Relaxed structures: Fm-3m Cu(111) on Cmc21 Ag5SbS4(010)

12 cells of Cu(111) on 1 of Ag5SbS4(010), with [01-1] along [100]; the film is strained by +2.8% and −1.9% in the plane and −0.1% along its normal. The learned potential PET-MAD placed the film on the substrate, for up to three pairs of terminations. DFT then relaxed up to 6 Å on each side of the interface, with the rest of the substrate held and the rest of the film rigid, and the same atoms of each slab alone.

The interface (40 Ag, 72 Cu, 32 S and 8 Sb atoms), relaxed in r2SCAN+rVV10:
152
Lattice="7.7867 0 0 0 8.5809 0 0 0 50.4" pbc="T T F"
S 1.813 5.192 7.37
S 5.956 5.189 7.382
Sb 7.779 3.807 8.116
Ag 3.875 4.402 8.577
Ag 1.422 7.134 8.815
Ag 6.361 7.132 8.818
S 7.785 0.291 10.019
Ag 2.388 1.204 9.955
Ag 5.392 1.193 9.954
S 3.89 7.453 9.963
S 7.784 4.599 10.521
S 3.894 3.061 10.659
Ag 2.436 5.645 11.059
Ag 5.348 5.655 11.067
Ag 1.413 3.012 11.927
Ag 6.367 3.009 11.92
Ag 3.892 8.3 12.322
Sb 7.786 7.984 12.404
S 1.805 0.867 13.205
S 5.982 0.867 13.205
S 2.088 5.157 13.6
S 5.699 5.157 13.6
Sb 3.893 3.683 14.372
Ag 0 4.242 14.699
Ag 2.474 7.235 14.96
Ag 5.313 7.235 14.96
Ag 1.484 1.396 15.718
Ag 6.303 1.396 15.718
S 0 7.349 16.09
S 3.893 0.312 16.293
S 3.893 4.603 16.671
S 0 3.059 16.874
Ag 1.484 5.687 17.246
Ag 6.303 5.687 17.246
Ag 2.474 2.945 18.004
Ag 5.313 2.945 18.004
Ag 0 8.533 18.265
Sb 3.893 7.973 18.592
S 2.088 0.867 19.364
S 5.699 0.867 19.364
S 1.805 5.157 19.759
S 5.982 5.157 19.759
Sb 0 3.683 20.531
Ag 3.893 4.242 20.858
Ag 1.42 7.235 21.119
Ag 6.367 7.235 21.119
Ag 2.409 1.396 21.877
Ag 5.377 1.396 21.877
S 3.893 7.349 22.25
S 0 0.312 22.452
S 0 4.603 22.831
S 3.893 3.059 23.033
Ag 2.409 5.687 23.405
Ag 5.377 5.687 23.405
Ag 1.42 2.945 24.164
Ag 6.367 2.945 24.164
Ag 3.893 8.533 24.424
Sb 0 7.973 24.751
S 1.805 0.867 25.523
S 5.982 0.867 25.523
S 2.088 5.157 25.918
S 5.699 5.157 25.918
Sb 3.895 3.727 26.763
Ag -0.001 4.221 26.986
Ag 2.424 7.217 27.263
Ag 5.468 7.202 27.335
Ag 1.477 1.445 28.013
Ag 6.328 1.462 28.003
S 3.911 0.297 28.419
S 0.043 7.106 28.625
S 3.902 4.78 28.98
S 0.011 3.119 29.213
Ag 0.021 0.343 30.388
Ag 2.305 3.619 30.533
Ag 5.506 3.628 30.537
Sb 3.922 7.506 30.539
Ag 1.399 6.245 30.618
Ag 6.446 6.246 30.608
S 2.296 1.129 31.233
S 5.535 1.125 31.23
Cu 3.924 4.622 32.777
Cu 6.525 4.657 32.849
Cu 3.923 0.33 32.915
Cu 0.033 2.531 32.895
Cu 1.324 4.659 32.854
Cu 0.029 6.746 32.909
Cu 2.622 6.74 32.907
Cu 5.227 6.739 32.905
Cu 1.266 0.301 33.003
Cu 6.58 0.303 32.998
Cu 2.606 2.533 32.97
Cu 5.243 2.532 32.97
Cu 0.031 4.005 34.906
Cu 2.64 4.009 34.917
Cu 5.209 4.009 34.915
Cu 3.925 6.148 34.915
Cu 1.312 1.857 34.981
Cu 3.925 1.851 34.986
Cu 6.538 1.856 34.98
Cu 1.326 6.143 34.954
Cu 6.523 6.142 34.953
Cu 0.03 8.268 34.992
Cu 2.64 8.277 34.967
Cu 5.209 8.277 34.965
Cu 0.032 1.221 37.017
Cu 2.622 1.216 37.005
Cu 5.228 1.216 37.004
Cu 1.328 3.372 36.982
Cu 3.925 3.366 36.996
Cu 6.522 3.372 36.982
Cu 0.032 5.508 36.984
Cu 2.64 5.508 36.971
Cu 5.21 5.507 36.971
Cu 1.332 7.647 37.01
Cu 3.925 7.648 37.014
Cu 6.517 7.646 37.01
Cu 1.329 0.55 39.037
Cu 3.925 0.55 39.037
Cu 6.521 0.55 39.037
Cu 0.032 2.695 39.037
Cu 2.627 2.695 39.037
Cu 5.223 2.695 39.037
Cu 1.329 4.84 39.037
Cu 3.925 4.84 39.037
Cu 6.521 4.84 39.037
Cu 0.032 6.985 39.037
Cu 2.627 6.985 39.037
Cu 5.223 6.985 39.037
Cu 1.327 2.021 41.062
Cu 3.923 2.021 41.062
Cu 6.518 2.021 41.062
Cu 0.029 4.166 41.062
Cu 2.625 4.166 41.062
Cu 5.22 4.166 41.062
Cu 1.327 6.311 41.062
Cu 3.923 6.311 41.062
Cu 6.518 6.311 41.062
Cu 0.029 8.456 41.062
Cu 2.625 8.456 41.062
Cu 5.22 8.456 41.062
Cu 0.03 1.342 43.079
Cu 2.626 1.342 43.079
Cu 5.222 1.342 43.079
Cu 1.328 3.488 43.079
Cu 3.924 3.488 43.079
Cu 6.519 3.488 43.079
Cu 0.03 5.633 43.079
Cu 2.626 5.633 43.079
Cu 5.222 5.633 43.079
Cu 1.328 7.778 43.079
Cu 3.924 7.778 43.079
Cu 6.519 7.778 43.079

The slab of Cmc21 Ag5SbS4(010) alone (40 Ag, 32 S and 8 Sb atoms), relaxed in r2SCAN+rVV10:
80
Lattice="7.7867 0 0 0 8.5809 0 0 0 38.4" pbc="T T F"
S 1.813 5.192 7.009
S 5.956 5.189 7.021
Sb 7.779 3.807 7.755
Ag 3.875 4.402 8.216
Ag 1.422 7.134 8.453
Ag 6.361 7.132 8.457
Ag 2.388 1.204 9.593
Ag 5.392 1.193 9.592
S 3.89 7.453 9.601
S 7.785 0.291 9.658
S 7.784 4.599 10.159
S 3.894 3.061 10.298
Ag 2.436 5.645 10.698
Ag 5.348 5.655 10.706
Ag 1.413 3.012 11.566
Ag 6.367 3.009 11.559
Sb 7.786 7.984 12.043
Ag 3.892 8.3 11.961
S 1.805 0.867 12.844
S 5.982 0.867 12.844
S 2.088 5.157 13.239
S 5.699 5.157 13.239
Sb 3.893 3.683 14.011
Ag 0 4.242 14.338
Ag 2.474 7.235 14.598
Ag 5.313 7.235 14.598
Ag 1.484 1.396 15.357
Ag 6.303 1.396 15.357
S 0 7.349 15.729
S 3.893 0.312 15.931
S 3.893 4.603 16.31
S 0 3.059 16.512
Ag 1.484 5.687 16.884
Ag 6.303 5.687 16.884
Ag 2.474 2.945 17.643
Ag 5.313 2.945 17.643
Ag 0 8.533 17.904
Sb 3.893 7.973 18.231
S 2.088 0.867 19.003
S 5.699 0.867 19.003
S 1.805 5.157 19.398
S 5.982 5.157 19.398
Sb 0 3.683 20.17
Ag 3.893 4.242 20.497
Ag 1.42 7.235 20.758
Ag 6.367 7.235 20.758
Ag 2.409 1.396 21.516
Ag 5.377 1.396 21.516
S 3.893 7.349 21.888
S 0 0.312 22.091
S 0 4.603 22.469
S 3.893 3.059 22.672
Ag 2.409 5.687 23.044
Ag 5.377 5.687 23.044
Ag 1.42 2.945 23.802
Ag 6.367 2.945 23.802
Ag 3.893 8.533 24.063
Sb 0 7.973 24.39
S 1.805 0.867 25.162
S 5.982 0.867 25.162
S 2.088 5.157 25.557
S 5.699 5.157 25.557
Sb 3.894 3.696 26.351
Ag 0 3.994 26.424
Ag 2.484 7.291 26.856
Ag 5.314 7.289 26.862
Ag 1.468 1.335 27.739
Ag 6.326 1.344 27.729
S 0.003 7.344 28.113
S 3.898 0.319 28.245
S 3.896 4.582 28.727
S 0.004 3.163 28.79
Ag 1.498 5.478 28.816
Ag 6.298 5.474 28.819
Ag 2.498 2.857 29.96
Ag 5.308 2.855 29.958
Ag 7.779 0.149 30.173
Sb 3.892 8.114 30.655
S 2.056 0.915 31.38
S 5.725 0.913 31.389

The strained slab of Fm-3m Cu(111) alone (72 Cu atoms), relaxed in r2SCAN+rVV10:
72
Lattice="7.7867 0 0 0 8.5809 0 0 0 24" pbc="T T F"
Cu 1.333 0.347 6.913
Cu 3.929 0.347 6.913
Cu 6.525 0.347 6.913
Cu 0.035 2.493 6.913
Cu 2.631 2.493 6.913
Cu 5.227 2.493 6.913
Cu 1.333 4.638 6.913
Cu 3.929 4.638 6.913
Cu 6.524 4.638 6.913
Cu 0.035 6.783 6.913
Cu 2.631 6.783 6.913
Cu 5.227 6.783 6.913
Cu 1.333 1.848 8.935
Cu 3.929 1.848 8.935
Cu 6.525 1.848 8.935
Cu 0.035 3.994 8.935
Cu 2.631 3.994 8.935
Cu 5.227 3.994 8.935
Cu 1.333 6.139 8.935
Cu 3.929 6.139 8.935
Cu 6.524 6.139 8.935
Cu 0.035 8.284 8.935
Cu 2.631 8.284 8.935
Cu 5.226 8.284 8.935
Cu 0.035 1.226 10.978
Cu 2.631 1.227 10.978
Cu 5.227 1.227 10.978
Cu 1.333 3.372 10.978
Cu 3.929 3.372 10.978
Cu 6.524 3.372 10.978
Cu 0.035 5.517 10.978
Cu 2.631 5.517 10.978
Cu 5.227 5.517 10.978
Cu 1.333 7.662 10.978
Cu 3.929 7.662 10.978
Cu 6.524 7.662 10.978
Cu 1.333 0.541 13.016
Cu 3.929 0.541 13.016
Cu 6.524 0.541 13.016
Cu 0.035 2.687 13.016
Cu 2.631 2.687 13.016
Cu 5.227 2.687 13.016
Cu 1.333 4.832 13.016
Cu 3.929 4.832 13.016
Cu 6.524 4.832 13.016
Cu 0.035 6.977 13.016
Cu 2.631 6.977 13.016
Cu 5.227 6.977 13.016
Cu 1.331 2.012 15.041
Cu 3.926 2.012 15.041
Cu 6.522 2.012 15.041
Cu 0.033 4.157 15.041
Cu 2.628 4.157 15.041
Cu 5.224 4.157 15.041
Cu 1.331 6.303 15.041
Cu 3.926 6.303 15.041
Cu 6.522 6.303 15.041
Cu 0.033 8.448 15.041
Cu 2.628 8.448 15.041
Cu 5.224 8.448 15.041
Cu 0.034 1.334 17.058
Cu 2.63 1.334 17.058
Cu 5.225 1.334 17.058
Cu 1.332 3.479 17.058
Cu 3.928 3.479 17.058
Cu 6.523 3.479 17.058
Cu 0.034 5.625 17.058
Cu 2.63 5.625 17.058
Cu 5.225 5.625 17.058
Cu 1.332 7.77 17.058
Cu 3.928 7.77 17.058
Cu 6.523 7.77 17.058
